Relaxed crystal structures

Mn4Co5Ga (R-3m), relaxed in r2SCAN:
{"group": "R-3m", "cell": {"a": 4.044, "c": 24.759}, "sites": [["Ga", "3a", 0, 0, 0], ["Co", "6c", 0, 0, 0.0996], ["Mn", "6c", 0, 0, 0.1998], ["Co", "6c", 0, 0, 0.3007], ["Mn", "6c", 0, 0, 0.4016], ["Co", "3b", 0, 0, 0.5]]}
